Relaxed structures: R-3m LiCoO2(10-14) on P-43m Cu3TaSe4(100)

4 cells of LiCoO2(10-14) on 2 of Cu3TaSe4(100), with [04-4-1] along [011]; the film is strained by +0.2% and −0.4% in the plane and +0.3% along its normal. The learned potential PET-MAD placed the film on the substrate, for up to three pairs of terminations. DFT then relaxed up to 6 Å on each side of the interface, with the rest of the substrate held and the rest of the film rigid, and the same atoms of each slab alone.

The interface (36 Co, 24 Cu, 36 Li, 72 O, 32 Se and 8 Ta atoms), relaxed in r2SCAN+rVV10:
208
Lattice="5.6194 5.6194 0 -5.6194 5.6194 0 0 0 53.76" pbc="T T F"
Cu 2.8 2.812 7.058
Se 1.387 7.006 8.146
Se 1.371 1.375 8.187
Se -1.388 4.231 8.151
Se 4.24 4.24 8.185
Ta 2.807 8.429 9.483
Ta 2.806 2.809 9.633
Cu -0.005 2.867 9.584
Cu -2.756 5.614 9.58
Cu 2.743 5.622 9.582
Cu 0 8.363 9.581
Se 4.202 7.028 10.944
Se 1.407 9.823 10.946
Se 1.39 4.224 11.023
Se -1.399 7.009 11.02
Cu -2.81 2.81 12.381
Cu 2.81 2.81 12.381
Se 1.397 1.397 13.778
Se -1.397 4.222 13.778
Se 4.222 4.222 13.778
Se 1.397 7.017 13.778
Ta -2.81 2.81 15.191
Cu 0 2.81 15.191
Ta 2.81 2.81 15.191
Cu -2.81 5.619 15.191
Cu 2.81 5.619 15.191
Cu 0 8.429 15.191
Se -1.397 1.397 16.603
Se -4.222 4.222 16.603
Se 1.397 4.222 16.603
Se -1.397 7.017 16.603
Cu -2.81 2.81 18
Cu 2.81 2.81 18
Se 1.397 1.397 19.398
Se -1.397 4.222 19.398
Se 4.222 4.222 19.398
Se 1.397 7.017 19.398
Ta -2.81 2.81 20.81
Cu 0 2.81 20.81
Ta 2.81 2.81 20.81
Cu -2.81 5.619 20.81
Cu 2.81 5.619 20.81
Cu 0 8.429 20.81
Se -1.397 1.397 22.223
Se -4.222 4.222 22.223
Se 1.397 4.222 22.223
Se -1.397 7.017 22.223
Cu -2.8 2.813 23.574
Cu 2.814 2.819 23.644
Se -1.377 4.257 24.944
Se 1.383 7.009 24.949
Se 1.399 1.442 25.054
Se 4.189 4.244 25.051
Ta -2.811 2.832 26.309
Cu 0.024 2.921 26.433
Cu -2.752 5.64 26.388
Cu 2.717 5.616 26.446
Cu -0.002 8.394 26.377
Ta 2.813 2.826 26.509
Se -1.376 1.406 27.713
Se -4.236 4.253 27.762
Se -1.368 7.015 27.803
Se 1.41 4.223 27.951
Cu -2.785 2.806 28.901
Li -1.358 6.999 30.633
Li -1.366 9.754 30.65
Co -4.086 4.174 30.731
Co 1.538 4.15 30.664
O -2.825 5.569 30.685
O 2.785 5.574 30.661
Li 4.335 6.898 30.733
O -2.831 8.366 30.683
O 2.822 8.374 30.75
O 0.224 2.748 30.777
Li -1.287 4.263 30.776
O -5.387 5.561 30.781
O 0.23 5.578 30.784
Co 1.536 6.94 30.768
Co -4.058 6.973 30.752
O 0.231 8.372 30.792
O 1.429 4.163 32.557
O -4.207 6.972 32.587
O 1.417 6.979 32.603
Li -2.643 8.391 32.648
O 1.421 9.786 32.591
Li -2.637 2.763 32.716
Co 0.145 2.76 32.678
Li 2.972 5.54 32.654
Co -5.481 5.567 32.688
Li -2.645 5.584 32.668
Co 0.147 5.569 32.688
Co 0.14 8.379 32.691
O -1.147 1.353 32.786
O -1.141 4.168 32.786
O -1.143 6.973 32.791
O -1.145 9.783 32.786
O 0.058 2.762 34.608
O -5.564 5.57 34.61
O 0.059 5.569 34.611
O 0.055 8.381 34.615
Co -1.239 1.356 34.688
Li -4.058 4.17 34.709
Co -1.237 4.166 34.688
Li 1.567 4.162 34.695
Li -4.054 6.979 34.709
Co -1.239 6.975 34.688
Li 1.563 6.971 34.719
Co -1.241 9.785 34.688
O -2.536 2.761 34.768
O -2.536 5.57 34.768
O 3.082 5.571 34.767
O -2.537 8.379 34.768
O -1.333 1.359 36.598
O -1.333 4.169 36.598
O -1.333 6.979 36.598
O -1.333 9.788 36.598
Co -2.628 2.76 36.679
Li 0.182 2.762 36.679
Li -5.438 5.571 36.679
Co -2.628 5.57 36.679
Li 0.182 5.571 36.679
Co 2.991 5.57 36.679
Co -2.628 8.379 36.679
Li 0.182 8.381 36.679
O -3.923 4.16 36.759
O 1.696 4.16 36.759
O -3.923 6.97 36.759
O 1.697 6.97 36.759
O -2.72 2.764 38.592
O -2.721 5.574 38.592
O 2.899 5.574 38.592
O -2.721 8.384 38.592
Li -1.206 1.357 38.672
Co -4.015 4.165 38.672
Li -1.206 4.166 38.672
Co 1.604 4.165 38.672
Co -4.015 6.974 38.672
Li -1.206 6.976 38.672
Co 1.604 6.974 38.672
Li -1.206 9.786 38.672
O 0.309 2.756 38.752
O -5.31 5.565 38.752
O 0.309 5.565 38.752
O 0.309 8.375 38.752
O -4.108 4.169 40.585
O 1.511 4.169 40.585
O -4.108 6.979 40.585
O 1.511 6.979 40.585
O -1.079 1.351 40.745
Li -2.593 2.762 40.666
Co 0.217 2.76 40.665
O -1.079 4.16 40.745
Co -5.403 5.57 40.665
Li -2.593 5.571 40.666
Co 0.216 5.57 40.665
Li 3.026 5.571 40.666
O -1.079 6.97 40.745
Li -2.593 8.381 40.666
Co 0.216 8.379 40.665
O -1.079 9.78 40.745
O 0.124 2.764 42.578
O -5.495 5.574 42.578
O 0.124 5.574 42.578
O 0.124 8.384 42.578
Co -1.171 1.355 42.658
O -2.466 2.756 42.739
Li -3.981 4.166 42.659
Co -1.171 4.165 42.658
Li 1.639 4.166 42.659
O -2.466 5.565 42.739
O 3.153 5.565 42.739
Li -3.981 6.976 42.659
Co -1.171 6.974 42.658
Li 1.638 6.976 42.659
O -2.466 8.375 42.739
Co -1.171 9.784 42.658
O -1.262 1.354 44.567
O -1.262 4.164 44.567
O -1.262 6.974 44.567
O -1.262 9.783 44.567
Co -2.545 2.758 44.664
Li 0.215 2.762 44.697
Li -5.404 5.571 44.697
Co -2.545 5.568 44.664
Li 0.215 5.571 44.697
Co 3.074 5.568 44.664
Co -2.545 8.377 44.664
Li 0.215 8.381 44.697
O -3.825 4.162 44.773
O 1.795 4.162 44.773
O -3.825 6.972 44.773
O 1.795 6.972 44.773
O -2.64 2.757 46.582
Co -3.96 4.163 46.598
Co 1.659 4.163 46.598
O -2.64 5.567 46.582
O 2.979 5.567 46.582
Co -3.96 6.972 46.598
Co 1.659 6.972 46.598
O -2.64 8.377 46.582
Li -1.07 1.357 46.709
O 0.422 2.758 46.706
Li -1.07 4.167 46.709
O -5.197 5.567 46.706
O 0.422 5.567 46.706
Li -1.07 6.976 46.709
O 0.422 8.377 46.706
Li -1.07 9.786 46.709

The strained slab of R-3m LiCoO2(10-14) alone (36 Co, 36 Li and 72 O atoms), relaxed in r2SCAN+rVV10:
144
Lattice="5.6194 5.6194 0 -5.6194 5.6194 0 0 0 30.24" pbc="T T F"
Li -1.33 1.364 7.113
Li -1.33 4.174 7.113
O -2.818 5.577 7.091
O 2.802 5.577 7.091
Li -1.33 6.984 7.113
O -2.818 8.386 7.091
O 2.802 8.386 7.091
Li -1.33 9.793 7.113
O 0.25 2.767 7.224
Co -4.048 4.172 7.194
Co 1.571 4.172 7.194
O -5.37 5.576 7.224
O 0.249 5.576 7.224
Co -4.048 6.981 7.194
Co 1.571 6.981 7.194
O 0.249 8.386 7.224
O 1.431 4.172 9.034
O -4.189 6.981 9.034
O 1.431 6.981 9.034
O 1.431 9.791 9.034
Li -2.622 2.768 9.097
Co 0.152 2.767 9.13
Co -5.467 5.576 9.13
Li -2.622 5.577 9.097
Co 0.152 5.576 9.13
Li 2.997 5.577 9.097
Li -2.622 8.387 9.097
Co 0.152 8.386 9.13
O -1.135 1.362 9.228
O -1.135 4.172 9.228
O -1.135 6.981 9.228
O -1.135 9.791 9.228
Co -1.227 1.362 11.131
O 0.068 2.767 11.054
Co -1.227 4.172 11.131
O -5.551 5.577 11.054
O 0.068 5.577 11.054
Co -1.227 6.981 11.131
O 0.068 8.386 11.054
Co -1.227 9.791 11.131
O -2.523 2.767 11.213
Li -4.041 4.172 11.153
Li 1.578 4.172 11.153
O -2.523 5.576 11.213
O 3.096 5.576 11.213
Li -4.041 6.981 11.153
Li 1.578 6.981 11.153
O -2.523 8.386 11.213
O -1.316 1.365 13.044
O -1.316 4.175 13.044
O -1.316 6.984 13.044
O -1.316 9.794 13.044
Co -2.611 2.765 13.124
Li 0.199 2.767 13.125
Li -5.42 5.577 13.125
Co -2.611 5.575 13.124
Li 0.199 5.577 13.125
Co 3.009 5.575 13.124
Co -2.611 8.385 13.124
Li 0.199 8.387 13.125
O -3.905 4.166 13.205
O 1.714 4.166 13.205
O -3.905 6.976 13.205
O 1.714 6.976 13.205
O -2.703 2.77 15.038
O -2.703 5.58 15.038
O 2.916 5.58 15.038
O -2.703 8.389 15.038
Li -1.188 1.362 15.118
Co -3.998 4.17 15.118
Li -1.188 4.172 15.118
Co 1.621 4.17 15.118
Co -3.998 6.98 15.118
Li -1.188 6.982 15.118
Co 1.621 6.98 15.118
Li -1.189 9.791 15.118
O 0.326 2.761 15.198
O -5.293 5.571 15.198
O 0.326 5.571 15.198
O 0.326 8.38 15.198
O -4.091 4.175 17.031
O 1.529 4.175 17.031
O -4.091 6.984 17.031
O 1.529 6.984 17.031
Li -2.576 2.767 17.112
Co 0.234 2.765 17.111
Co -5.386 5.575 17.111
Li -2.576 5.577 17.112
Co 0.234 5.575 17.111
Li 3.043 5.577 17.112
Li -2.576 8.387 17.112
Co 0.234 8.385 17.111
O -1.061 1.356 17.191
O -1.061 4.166 17.191
O -1.061 6.976 17.191
O -1.061 9.785 17.191
O 0.141 2.77 19.024
O -5.478 5.58 19.024
O 0.141 5.58 19.024
O 0.141 8.389 19.024
Co -1.154 1.361 19.104
Li -3.963 4.172 19.105
Co -1.154 4.17 19.104
Li 1.656 4.172 19.105
Li -3.963 6.982 19.105
Co -1.154 6.98 19.104
Li 1.656 6.982 19.105
Co -1.154 9.79 19.104
O -2.449 2.761 19.185
O -2.449 5.571 19.185
O 3.171 5.571 19.185
O -2.449 8.38 19.185
O -1.245 1.36 21.012
O -1.245 4.17 21.012
O -1.245 6.979 21.012
O -1.245 9.789 21.012
Co -2.528 2.764 21.11
Li 0.232 2.767 21.143
Li -5.387 5.577 21.143
Co -2.528 5.573 21.11
Li 0.232 5.577 21.143
Co 3.092 5.573 21.11
Co -2.528 8.383 21.11
Li 0.232 8.386 21.143
O -3.807 4.168 21.219
O 1.812 4.168 21.219
O -3.807 6.978 21.219
O 1.812 6.978 21.219
O -2.623 2.763 23.028
Co -3.943 4.168 23.044
Co 1.677 4.168 23.044
O -2.623 5.573 23.028
O 2.997 5.573 23.028
Co -3.943 6.978 23.044
Co 1.677 6.978 23.044
O -2.623 8.382 23.028
Li -1.053 1.363 23.155
O 0.44 2.763 23.151
Li -1.053 4.172 23.155
O -5.18 5.573 23.151
O 0.439 5.573 23.151
Li -1.053 6.982 23.155
O 0.44 8.383 23.151
Li -1.053 9.792 23.155
